Relaxed structures from a DFT study of interstitial H near the interface of amorphous HfO2 on amorphous InGa3Zn2O8

They can include metastable forms and reference structures, such as a clean host or a free molecule. Learned potentials proposed many of the starting structures, and made any amorphous part.

A periodic cell (Ga30HHf40In10O160Zn20, charge +1), relaxed in r2SCAN:
261
Lattice="11 0 0 0 11 0 0 0 25.96" pbc="T T T"
O 6.301 8.372 -0.002
Ga 0.865 4.829 0.212
O 0.628 1.32 0.377
Ga 1.809 9.344 0.553
O 4.519 5.726 0.726
O 4.277 10.976 0.656
O 0.543 8.029 0.81
O 3.451 8.448 0.908
Zn 4.762 1.876 0.997
O 10.269 5.815 0.958
In 9.725 2.426 1.097
O 7.688 9.951 1.323
Zn 7.274 0.843 1.72
O 1.835 5.497 1.689
O 7.175 5.857 1.722
Zn 7.08 7.961 1.794
In 9.781 9.809 1.833
O 1.029 10.353 1.934
Ga 1.398 1.285 2.131
O 6.221 2.604 2.139
Zn 5.72 4.559 2.107
Ga 4.496 9.765 2.096
O 3.153 2.015 2.181
Ga 0.505 6.765 2.276
O 9.042 7.778 2.326
O 0.584 3.028 2.378
O 9.329 0.851 2.471
Ga 8.894 5.592 2.535
In 3.464 6.758 2.469
O 8.883 3.708 2.554
Zn 2.637 3.828 2.709
O 5.227 8.069 2.857
O 5.763 0.046 2.986
O 1.704 7.85 3.159
O 4.242 4.894 3.378
O 3.335 10.156 3.476
Zn 7.554 2.841 3.637
O 10.588 5.787 3.565
Zn 4.047 0.997 3.711
Ga 1.496 9.656 3.733
Ga 0.171 4.061 3.89
O 10.305 9.637 3.987
O 1.17 0.751 4.061
O 8.171 6.046 4.287
In 10.083 0.793 4.507
In 9.063 7.941 4.489
Ga 6.744 10.642 4.47
O 1.903 4.258 4.569
Ga 5.45 7.873 4.712
O 7.103 8.876 4.681
O 8.015 0.973 4.932
O 3.467 6.891 4.873
O 10.235 2.96 5.03
O 6.592 3.554 5.093
Ga 3.47 5.043 5.17
O 3.683 1.961 5.271
Ga 7.21 5.182 5.548
O 1.621 9.324 5.596
O 5.889 6.427 5.719
O 5.874 0.229 5.981
In 1.903 1.232 6.02
Ga 2.756 8.023 6.12
Zn 5.062 2.889 6.173
O 4.573 8.684 6.338
O 9.734 7.898 6.455
O 10.814 0.325 6.552
Zn 0.011 9.317 6.68
Ga 7.459 1.1 6.768
Ga 10.443 3.392 6.801
O 4.08 4.521 6.846
Ga 4.74 10.37 7.114
O 1.056 2.649 7.311
O 10.529 5.142 7.289
O 7.931 5.186 7.272
O 3.035 0.014 7.402
Zn 5.654 7.226 7.414
O 6.314 2.316 7.572
O 9.09 2.306 7.569
Ga 9.119 6.608 7.614
O 2.034 7.433 7.706
O 8.318 10.749 7.788
Ga 9.936 0.623 8.213
O 7.402 7.639 8.239
Zn 0.928 5.881 8.261
O 5.777 10.389 8.619
In 7.693 3.599 8.669
O 0.388 9.836 8.659
Ga 4.211 4.66 8.777
O 4.548 6.647 8.889
Ga 7.451 9.415 8.859
Ga 2.198 10.34 8.905
Zn 1.763 2.662 9.02
O 3.769 2.863 9.143
Zn 5.473 1.515 9.169
O 10.198 6.906 9.204
Ga 2.849 7.389 9.441
O 6.016 4.613 9.604
O 2.36 5.468 9.589
O 3.461 9.175 9.579
O 1.956 0.783 9.978
O 9.919 1.012 10.048
Ga 10.72 8.699 10.007
O 7.186 2.031 10.075
O 8.951 9.334 10.14
In 6.34 6.644 10.178
O 8.86 4.165 10.444
O 6.438 8.832 10.493
O 1.334 7.848 10.592
Ga 9.555 5.878 10.668
Ga 4.875 9.883 10.667
O 4.854 0.706 10.785
O 1.11 3.153 10.755
Ga 8.312 0.92 11.01
Zn 0.499 0.471 11.157
In 3.333 2.006 11.187
O 8.153 6.859 11.206
Ga 1.83 4.817 11.393
Zn 7.202 3.459 11.523
O 3.527 4.04 11.664
O 10.974 5.345 11.687
Ga 7.962 8.795 11.699
O 5.101 6.702 11.867
O 0.105 9.632 11.861
In 10.257 3.15 12.002
O 7.704 10.675 12.222
O 4.532 9.379 12.391
O 8.344 2.102 12.498
Ga 4.718 5.083 12.491
Ga 1.148 8.068 12.483
O 10.994 1.317 12.847
O 2.112 6.353 12.812
O 2.829 0.977 12.927
O 6.188 4.083 12.95
Zn 5.699 8.068 13.202
O 1.3 3.766 13.326
O 10.6 7.447 13.409
O 7.602 8.26 13.408
Zn 10.39 10.417 13.474
Zn 3.462 10.253 13.604
O 9.709 4.214 13.801
Hf 0.245 5.553 13.854
Hf 7.426 0.787 14.073
Hf 1.588 1.999 14.085
O 2.126 8.642 14.055
O 4.265 5.238 14.342
Zn 8.938 7.492 14.551
O 5.722 1.977 14.685
Hf 3.179 6.935 14.695
O 8.934 10.68 14.747
Hf 5.667 3.963 14.977
O 4.935 7.926 14.986
O 0.515 10.787 15.079
O 8.479 2.149 15.322
O 6.147 10.595 15.296
O 1.65 5.698 15.356
O 3.069 2.479 15.501
O 7.253 5.011 15.539
O 3.314 10.583 15.511
O 10.058 5.979 15.601
O 0.438 2.197 15.759
Hf 9.102 4.121 15.771
Hf 9.947 0.885 16.095
Hf 4.613 0.968 16.118
Hf 1.605 9.475 16.123
O 7.982 7.854 16.216
Hf 6.181 8.847 16.436
O 2.703 7.671 16.603
O 0.003 8.146 16.697
O 5.382 3.927 17.015
O 10.943 4.137 17.039
Hf 0.677 6.22 17.068
Hf 1.823 2.999 17.154
O 10.063 10.426 17.519
O 5.942 1.196 17.624
O 5.463 7.166 17.562
O 8.436 4.42 17.698
Hf 6.689 5.509 17.696
Hf 9.204 8.566 17.728
O 3.474 1.868 17.896
O 9.493 1.892 17.873
O 4.939 9.696 17.919
O 7.484 9.666 17.947
O 2.154 10.109 17.881
O 2.157 4.846 18.014
Hf 3.661 8.093 18.435
O 1.015 1.795 18.567
Hf 5.24 2.808 18.828
O 8.014 6.916 18.815
Hf 10.028 3.699 18.883
O 10.666 5.817 18.875
O 1.631 7.525 18.99
Hf 6.405 10.935 19.236
Hf 2.647 0.503 19.326
Hf 10.054 0.492 19.263
O 6.02 4.74 19.391
H 7.408 7.452 19.353
O 10.096 8.399 19.547
O 3.822 6.466 19.684
O 6.902 2.083 19.801
Hf 1.783 5.647 19.924
O 4.61 0.926 19.993
O 3.229 9.428 20.096
O 8.367 10.82 20.137
O 0.741 10.783 20.158
O 0.683 3.947 20.304
O 8.814 4.543 20.259
O 4.154 3.43 20.446
O 9.819 2.131 20.481
Hf 9.501 6.466 20.531
Hf 0.951 8.782 20.53
O 6.14 9.722 20.93
O 2.33 1.621 21.137
Hf 4.73 5.307 21.19
Hf 7.622 3.227 21.298
O 0.418 6.782 21.278
O 8.039 7.667 21.298
Hf 0.536 2.339 21.544
O 2.65 5.578 21.748
Hf 8.118 9.623 21.82
Hf 4.353 9.035 21.868
O 10.273 9.447 21.935
Hf 4.188 2.004 22.019
O 6.642 4.891 21.963
O 5.294 7.17 22.013
O 2.27 8.428 22.151
O 6.216 2.131 22.501
O 9.157 5.718 22.48
O 4.21 10.951 22.514
O 4.242 3.97 22.911
O 8.69 2.825 22.968
Hf 7.226 6.659 22.957
O 0.465 3.498 23.139
Hf 1.632 6.746 23.102
O 0.411 0.939 23.221
O 7.233 8.682 23.495
O 8.679 10.751 23.486
Hf 10.672 10.143 23.752
Hf 9.628 4.391 23.929
O 3.158 1.702 24.014
O 0.312 8.183 23.963
O 4.279 8.909 24.011
Hf 7.089 2.183 24.415
O 3.109 6.353 24.407
O 0.314 5.78 24.533
O 5.8 5.951 24.46
Hf 3.915 10.847 24.558
O 6.061 0.289 24.671
Hf 1.258 2.171 24.667
O 8.491 6.501 24.732
Hf 4.137 4.47 24.806
O 1.905 10.274 24.941
O 8.014 3.897 25.11
Hf 7.498 9.956 25.16
O 5.408 2.979 25.402
Hf 10.185 7.346 25.41
Hf 4.639 7.447 25.368
O 10.666 3.481 25.534
O 2.324 3.809 25.479
O 9.605 9.404 25.511
Zn 7.182 5.467 25.83
O 8.197 1.242 25.877

A periodic cell (Ga30HHf40In10O160Zn20, net moment 1 μB), relaxed in r2SCAN:
261
Lattice="11 0 0 0 11 0 0 0 25.96" pbc="T T T"
O 6.282 8.38 0.005
Ga 0.868 4.828 0.193
O 0.633 1.319 0.377
Ga 1.812 9.342 0.551
O 4.517 5.725 0.734
O 4.281 10.972 0.657
O 0.516 8.054 0.83
O 3.448 8.44 0.907
Zn 4.771 1.872 0.98
O 10.274 5.819 0.952
In 9.738 2.423 1.09
O 7.696 9.948 1.321
Zn 7.284 0.84 1.712
O 1.833 5.495 1.677
O 7.18 5.847 1.708
Zn 7.078 7.955 1.781
In 9.789 9.796 1.823
O 1.049 10.355 1.939
Ga 1.408 1.281 2.127
O 6.22 2.605 2.137
Zn 5.71 4.558 2.077
Ga 4.502 9.758 2.089
O 3.163 2.014 2.177
Ga 0.511 6.762 2.27
O 9.029 7.767 2.333
O 0.594 3.022 2.381
O 9.344 0.845 2.467
Ga 8.896 5.596 2.526
In 3.471 6.751 2.458
O 8.898 3.708 2.551
Zn 2.636 3.827 2.7
O 5.232 8.064 2.857
O 5.773 0.043 2.98
O 1.715 7.841 3.156
O 4.244 4.887 3.376
O 3.35 10.15 3.481
Zn 7.552 2.853 3.621
O 10.592 5.787 3.561
Zn 4.059 0.997 3.703
Ga 1.51 9.649 3.731
Ga 0.169 4.059 3.885
O 10.311 9.627 3.981
O 1.179 0.747 4.064
O 8.175 6.036 4.285
In 10.09 0.785 4.5
In 9.062 7.936 4.488
Ga 6.75 10.636 4.465
O 1.902 4.259 4.566
Ga 5.449 7.866 4.711
O 7.103 8.871 4.69
O 8.023 0.962 4.931
O 3.475 6.886 4.875
O 10.242 2.956 5.03
O 6.606 3.543 5.096
Ga 3.472 5.036 5.165
O 3.689 1.964 5.263
Ga 7.218 5.175 5.548
O 1.626 9.311 5.594
O 5.896 6.42 5.718
O 5.872 0.229 5.972
In 1.909 1.236 6.016
Ga 2.762 8.013 6.124
Zn 5.067 2.887 6.172
O 4.578 8.68 6.34
O 9.742 7.89 6.452
O 10.82 0.319 6.55
Zn 0.017 9.31 6.679
Ga 7.459 1.097 6.761
Ga 10.447 3.39 6.8
O 4.081 4.516 6.842
Ga 4.745 10.368 7.111
O 1.06 2.646 7.311
O 10.539 5.138 7.291
O 7.943 5.178 7.27
O 3.038 0.011 7.393
Zn 5.663 7.221 7.414
O 6.318 2.312 7.571
O 9.094 2.304 7.566
Ga 9.124 6.606 7.618
O 2.041 7.421 7.708
O 8.321 10.745 7.775
Ga 9.935 0.619 8.207
O 7.413 7.637 8.225
Zn 0.933 5.873 8.276
O 5.785 10.393 8.612
In 7.698 3.595 8.673
O 0.395 9.818 8.655
Ga 4.211 4.657 8.777
Ga 7.454 9.41 8.85
O 4.553 6.647 8.884
Ga 2.201 10.333 8.897
Zn 1.769 2.656 9.02
O 3.772 2.859 9.144
Zn 5.469 1.527 9.174
O 10.21 6.897 9.206
Ga 2.858 7.384 9.444
O 6.017 4.612 9.584
O 2.375 5.458 9.594
O 3.469 9.172 9.565
O 1.949 0.773 9.967
O 9.919 1.003 10.038
Ga 10.725 8.69 10.012
O 7.182 2.04 10.082
O 8.951 9.328 10.123
In 6.335 6.632 10.186
O 8.872 4.155 10.439
O 6.434 8.823 10.478
O 1.347 7.837 10.594
Ga 9.566 5.865 10.674
Ga 4.876 9.883 10.665
O 4.842 0.705 10.777
O 1.144 3.142 10.765
Ga 8.314 0.923 11.008
Zn 0.498 0.449 11.151
In 3.317 1.999 11.202
O 8.159 6.854 11.181
Ga 1.855 4.811 11.412
Zn 7.223 3.467 11.544
O 3.552 4.028 11.684
O 10.984 5.322 11.687
Ga 7.961 8.801 11.683
O 0.092 9.606 11.849
O 5.089 6.685 11.864
In 10.278 3.14 12.02
O 7.693 10.676 12.204
O 4.528 9.371 12.381
O 8.354 2.099 12.495
Ga 4.74 5.066 12.527
Ga 1.149 8.043 12.488
O 10.986 1.29 12.83
O 2.115 6.322 12.814
O 2.813 0.941 12.919
O 6.24 4.119 12.976
Zn 5.701 8.06 13.186
O 1.292 3.724 13.342
O 10.598 7.416 13.399
O 7.605 8.241 13.376
Zn 10.372 10.398 13.465
Zn 3.463 10.223 13.62
O 9.713 4.2 13.806
Hf 0.253 5.528 13.868
O 2.122 8.62 14.046
Hf 7.415 0.811 14.077
Hf 1.576 1.945 14.104
O 4.297 5.246 14.371
Zn 8.933 7.467 14.537
O 5.728 2.02 14.71
Hf 3.185 6.934 14.714
O 8.916 10.679 14.725
Hf 5.729 4.013 15.045
O 4.929 7.945 14.962
O 0.513 10.768 15.055
O 8.473 2.141 15.328
O 6.126 10.615 15.262
O 1.661 5.685 15.364
O 3.049 2.45 15.496
O 3.293 10.585 15.511
O 7.319 5.066 15.588
O 10.068 5.966 15.607
O 0.424 2.169 15.771
Hf 9.126 4.099 15.799
Hf 9.938 0.847 16.1
Hf 4.602 0.975 16.117
O 7.956 7.907 16.152
Hf 1.579 9.463 16.155
Hf 6.158 8.868 16.417
O 2.72 7.684 16.61
O 10.995 8.12 16.717
O 5.403 3.95 17.032
O 10.954 4.125 17.036
Hf 0.685 6.217 17.077
Hf 1.831 2.996 17.15
O 5.481 7.183 17.544
O 10.068 10.392 17.506
O 5.959 1.216 17.609
O 8.439 4.275 17.714
Hf 9.126 8.497 17.746
Hf 6.846 5.621 17.803
O 9.518 1.844 17.876
O 3.494 1.879 17.893
O 4.9 9.747 17.867
O 7.461 9.682 17.927
O 2.091 10.166 17.88
O 2.174 4.828 18.013
Hf 3.719 8.072 18.472
O 1.031 1.826 18.586
O 8.233 6.846 18.681
Hf 5.273 2.846 18.798
Hf 10.062 3.652 18.89
O 10.751 5.771 18.899
O 1.669 7.524 18.991
Hf 6.41 10.963 19.209
Hf 10.056 0.432 19.253
Hf 2.655 0.516 19.323
O 6.073 4.764 19.422
O 10.133 8.442 19.55
O 3.819 6.405 19.678
O 6.917 2.09 19.788
Hf 1.776 5.624 19.924
H 5.503 8.327 19.89
O 4.626 0.922 19.988
O 3.196 9.453 20.091
O 8.355 10.811 20.133
O 0.749 10.807 20.192
O 0.714 3.912 20.338
O 8.851 4.529 20.255
O 4.189 3.427 20.436
Hf 9.462 6.5 20.442
O 9.832 2.096 20.464
Hf 0.967 8.78 20.509
O 6.14 9.754 20.946
O 2.357 1.612 21.142
Hf 4.739 5.3 21.19
Hf 7.63 3.243 21.276
O 0.408 6.794 21.266
O 8.045 7.681 21.313
Hf 0.546 2.29 21.526
O 2.651 5.57 21.756
Hf 8.131 9.622 21.82
Hf 4.341 9.022 21.851
O 10.269 9.461 21.947
Hf 4.213 1.992 21.997
O 6.647 4.886 21.981
O 5.285 7.158 22.041
O 2.284 8.421 22.148
O 6.232 2.122 22.494
O 9.144 5.712 22.472
O 4.218 10.941 22.511
O 8.704 2.801 22.939
O 4.246 3.954 22.904
Hf 7.241 6.663 22.946
O 0.473 3.466 23.13
Hf 1.626 6.742 23.078
O 0.429 0.923 23.23
O 7.215 8.697 23.493
O 8.677 10.758 23.5
Hf 10.672 10.142 23.757
Hf 9.655 4.37 23.872
O 3.172 1.696 24.019
O 0.326 8.188 23.97
O 4.275 8.905 24.006
Hf 7.106 2.186 24.397
O 3.101 6.343 24.407
O 0.312 5.774 24.517
O 5.796 5.945 24.468
Hf 3.926 10.843 24.551
O 6.068 0.295 24.68
Hf 1.271 2.165 24.661
O 8.473 6.566 24.737
Hf 4.143 4.465 24.788
O 1.916 10.275 24.948
O 8.027 3.917 25.055
Hf 7.497 9.946 25.151
O 5.425 2.986 25.399
Hf 10.189 7.341 25.398
Hf 4.633 7.44 25.351
O 10.671 3.481 25.526
O 2.332 3.806 25.476
O 9.603 9.403 25.512
Zn 7.202 5.468 25.811
O 8.205 1.267 25.885

A periodic cell (Ga30HHf40In10O160Zn20, net moment 1 μB), relaxed in r2SCAN:
261
Lattice="11 0 0 0 11 0 0 0 25.96" pbc="T T T"
Ga 0.852 4.812 0.231
O 0.634 1.3 0.361
Ga 1.829 9.306 0.546
O 4.279 10.961 0.649
O 4.523 5.702 0.677
O 0.629 7.931 0.75
O 3.485 8.424 0.885
Zn 4.77 1.856 1.019
O 10.256 5.785 0.962
In 9.727 2.415 1.103
O 7.663 9.936 1.322
Zn 7.274 0.828 1.736
O 1.84 5.472 1.696
O 7.18 5.844 1.707
Zn 7.086 7.946 1.809
In 9.767 9.818 1.842
O 1.018 10.313 1.906
Ga 1.397 1.261 2.123
O 6.235 2.578 2.142
Ga 4.507 9.746 2.092
O 3.151 1.997 2.174
Zn 5.77 4.527 2.166
Ga 0.511 6.747 2.277
O 9.075 7.774 2.286
O 0.583 3.013 2.365
O 9.323 0.843 2.477
Ga 8.898 5.564 2.53
In 3.472 6.747 2.456
O 8.874 3.687 2.554
Zn 2.653 3.808 2.711
O 5.237 8.049 2.847
O 5.754 0.027 2.989
O 1.707 7.839 3.144
O 4.253 4.896 3.362
O 3.325 10.135 3.45
O 10.59 5.769 3.563
Zn 4.038 0.968 3.714
Zn 7.586 2.778 3.666
Ga 1.487 9.64 3.729
Ga 0.185 4.044 3.889
O 1.173 0.729 4.038
O 10.317 9.624 3.98
O 8.16 6.053 4.255
In 10.089 0.777 4.521
In 9.081 7.93 4.481
Ga 6.746 10.628 4.473
O 1.919 4.254 4.554
Ga 5.455 7.864 4.711
O 7.116 8.861 4.658
O 8.009 0.98 4.923
O 3.469 6.891 4.87
O 10.244 2.949 5.026
O 6.567 3.568 5.047
Ga 3.48 5.045 5.169
O 3.683 1.94 5.265
Ga 7.215 5.178 5.526
O 1.635 9.319 5.595
O 5.889 6.415 5.717
O 5.886 0.202 5.994
In 1.912 1.193 6.025
Ga 2.773 8.022 6.133
Zn 5.064 2.883 6.153
O 4.591 8.674 6.349
O 9.749 7.889 6.45
O 10.825 0.305 6.551
Zn 0.033 9.298 6.701
Ga 7.458 1.085 6.776
Ga 10.466 3.383 6.799
O 4.078 4.507 6.845
Ga 4.759 10.353 7.142
O 7.941 5.183 7.245
O 1.078 2.636 7.305
O 10.545 5.139 7.274
Zn 5.676 7.214 7.419
O 3.054 10.999 7.423
O 6.31 2.318 7.554
O 9.101 2.296 7.553
Ga 9.133 6.599 7.609
O 2.054 7.442 7.727
O 8.325 10.732 7.787
Ga 9.939 0.618 8.207
Zn 0.948 5.88 8.242
O 7.414 7.627 8.255
In 7.71 3.597 8.636
O 0.415 9.819 8.674
O 5.789 10.393 8.654
Ga 4.22 4.649 8.772
O 4.561 6.631 8.893
Ga 7.468 9.404 8.879
Ga 2.222 10.325 8.93
Zn 1.779 2.62 9.021
Zn 5.455 1.532 9.171
O 3.776 2.863 9.184
O 10.22 6.895 9.2
Ga 2.871 7.385 9.468
O 6.034 4.598 9.613
O 2.368 5.462 9.589
O 3.488 9.169 9.624
O 1.98 0.771 10.003
O 9.919 0.996 10.039
O 7.204 2.008 10.024
Ga 10.745 8.674 10.013
In 6.339 6.635 10.198
O 8.975 9.301 10.152
O 8.881 4.16 10.425
O 6.452 8.825 10.521
O 1.358 7.844 10.628
O 1.065 3.137 10.733
Ga 9.565 5.874 10.656
Ga 4.902 9.905 10.694
O 4.876 0.735 10.822
Ga 8.315 0.915 10.999
Zn 0.492 0.451 11.142
In 3.326 1.995 11.249
O 8.16 6.839 11.225
Ga 1.797 4.783 11.341
Zn 7.139 3.452 11.433
O 3.476 4.04 11.72
O 0.003 5.385 11.681
Ga 7.988 8.763 11.713
O 5.043 6.752 11.856
O 0.117 9.625 11.899
In 10.205 3.165 11.983
O 7.751 10.646 12.212
O 4.586 9.468 12.447
O 8.261 2.113 12.479
Ga 4.66 5.132 12.496
Ga 1.161 8.085 12.523
O 10.867 1.284 12.791
O 6.187 4.175 12.843
O 2.137 6.381 12.88
O 2.71 0.964 12.954
Zn 5.697 8.087 13.204
O 1.221 3.723 13.324
O 10.612 7.449 13.449
O 7.611 8.234 13.436
Zn 10.33 10.409 13.472
O 9.653 4.285 13.749
Zn 3.481 10.298 13.668
Hf 0.272 5.552 13.849
Hf 7.362 0.775 14.015
Hf 1.392 1.927 14.097
O 2.131 8.688 14.109
O 5.629 1.97 14.425
O 4.346 5.27 14.383
Zn 8.907 7.369 14.549
Hf 3.193 6.943 14.724
O 8.893 10.643 14.745
Hf 5.804 3.965 14.873
O 4.918 8 14.987
O 0.537 10.941 15.123
O 8.301 2.111 15.323
O 6.112 10.664 15.3
O 1.676 5.684 15.382
O 2.778 2.367 15.549
O 7.35 5.016 15.497
O 10.991 2.4 15.588
O 10.095 5.934 15.62
O 3.356 10.646 15.592
Hf 9.3 3.946 15.747
Hf 9.824 0.85 16.103
Hf 4.616 1.179 16.053
Hf 1.626 9.549 16.145
O 7.864 7.726 16.26
Hf 6.115 8.947 16.456
O 2.686 7.694 16.631
O 5.175 3.39 16.689
O 10.987 8.161 16.682
O 0.025 4.156 17.109
Hf 0.708 6.264 17.071
Hf 1.798 3.032 17.203
Hf 7.139 5.957 17.391
O 5.447 7.145 17.486
O 10.144 10.44 17.54
O 5.885 1.082 17.631
O 8.545 4.415 17.58
Hf 9.204 8.567 17.755
O 7.532 9.757 17.84
O 9.425 1.885 17.886
O 2.141 10.138 17.92
O 3.432 1.913 17.981
O 2.228 4.848 18.05
O 4.989 9.593 18.07
O 0.937 1.776 18.534
Hf 3.703 8.003 18.465
Hf 5.292 2.785 18.7
O 8.311 6.927 18.68
Hf 10.004 3.685 18.878
O 6.224 4.773 18.901
O 10.75 5.803 18.905
O 1.663 7.518 19.005
Hf 2.665 0.507 19.343
Hf 10.083 0.489 19.263
Hf 6.42 10.902 19.257
H 7.057 4.694 19.418
O 10.159 8.485 19.544
O 3.84 6.412 19.748
O 6.933 2.099 19.771
Hf 1.747 5.63 19.93
O 4.636 0.925 20.01
O 8.678 4.549 20.14
O 3.224 9.413 20.121
O 8.382 10.799 20.134
O 0.773 10.848 20.233
O 0.649 3.929 20.308
O 4.406 3.499 20.416
Hf 9.477 6.492 20.441
O 9.779 2.144 20.51
Hf 0.984 8.801 20.544
O 6.161 9.738 20.983
O 2.377 1.745 21.094
Hf 7.68 3.141 21.338
O 0.398 6.816 21.276
O 8.075 7.667 21.3
Hf 4.627 5.326 21.351
Hf 0.535 2.32 21.552
O 6.623 4.864 21.821
O 2.573 5.519 21.785
Hf 8.146 9.607 21.83
Hf 4.362 9.047 21.879
O 10.301 9.469 21.947
Hf 4.234 2.006 21.981
O 5.303 7.178 22.044
O 2.28 8.415 22.184
O 9.132 5.604 22.386
O 6.252 2.115 22.505
O 4.192 10.968 22.505
O 4.22 3.947 22.934
Hf 7.256 6.62 22.906
O 8.71 2.773 23.028
O 0.461 3.485 23.134
Hf 1.592 6.744 23.117
O 0.441 0.923 23.212
O 7.294 8.629 23.508
O 8.692 10.733 23.507
Hf 10.687 10.136 23.772
Hf 9.615 4.404 23.947
O 3.158 1.699 24.022
O 0.268 8.163 23.964
O 4.308 8.923 24.008
Hf 7.105 2.154 24.445
O 5.821 5.916 24.414
O 3.122 6.346 24.37
O 0.304 5.765 24.543
Hf 3.909 10.855 24.563
O 6.067 0.26 24.662
Hf 1.26 2.173 24.661
O 8.537 6.4 24.665
Hf 4.134 4.448 24.858
O 1.909 10.236 24.928
O 8.007 3.872 25.134
Hf 7.5 9.929 25.165
Hf 4.661 7.431 25.332
O 5.405 2.95 25.403
Hf 10.168 7.336 25.438
O 10.664 3.464 25.53
O 2.318 3.804 25.49
O 9.611 9.384 25.539
Zn 7.169 5.458 25.816
O 8.207 1.208 25.883
O 6.341 8.31 25.939
